Relaxed crystal structures

Ca3La2Pb3 (P63/mcm), relaxed in r2SCAN:
{"group": "P6_3/mcm", "cell": {"a": 9.316, "c": 7.465}, "sites": [["La", "4d", "1/3", "2/3", 0], ["Ca", "6g", 0.2662, 0, 0.25], ["Pb", "6g", 0.6167, 0, 0.25]]}

Sr2Ca3Pb3 (P63/mcm), relaxed in r2SCAN:
{"group": "P6_3/mcm", "cell": {"a": 9.595, "c": 7.258}, "sites": [["Sr", "4d", "1/3", "2/3", 0], ["Ca", "6g", 0.2727, 0, 0.25], ["Pb", "6g", 0.6215, 0, 0.25]]}
